Relaxed crystal structures

LaPr3Ga4O12 (Pm), relaxed in HSE06:
{"group": "Pm", "cell": {"a": 5.471, "b": 7.757, "c": 5.517, "beta": 90.05}, "sites": [["La", "1a", 0, 0, 0.0021], ["Pr", "1a", 0.4828, 0, 0.5077], ["Pr", "1b", 0.5016, 0.5, 0.4302], ["Pr", "1b", 0.9825, 0.5, 0.9288], ["Ga", "2c", 0.492, 0.2507, 0.9694], ["Ga", "2c", 0.9926, 0.2505, 0.4677], ["O", "1a", 0.5649, 0, 0.9535], ["O", "1a", 0.9163, 0, 0.4549], ["O", "1b", 0.0685, 0.5, 0.4851], ["O", "1b", 0.4156, 0.5, 0.9849], ["O", "2c", 0.2103, 0.2102, 0.7523], ["O", "2c", 0.2777, 0.2103, 0.255], ["O", "2c", 0.7101, 0.2909, 0.6856], ["O", "2c", 0.7755, 0.2923, 0.1851]]}

TbGa3(BO3)4 (R32), relaxed in HSE06:
{"group": "R32", "cell": {"a": 9.444, "c": 7.468}, "sites": [["Tb", "3a", 0, 0, 0], ["Ga", "9d", 0.5509, 0, 0], ["B", "3b", 0, 0, 0.5], ["B", "9e", 0.4466, 0, 0.5], ["O", "9e", 0.5919, 0, 0.5], ["O", "9e", 0.8544, 0, 0.5], ["O", "18f", 0.027, 0.2125, 0.1833]]}
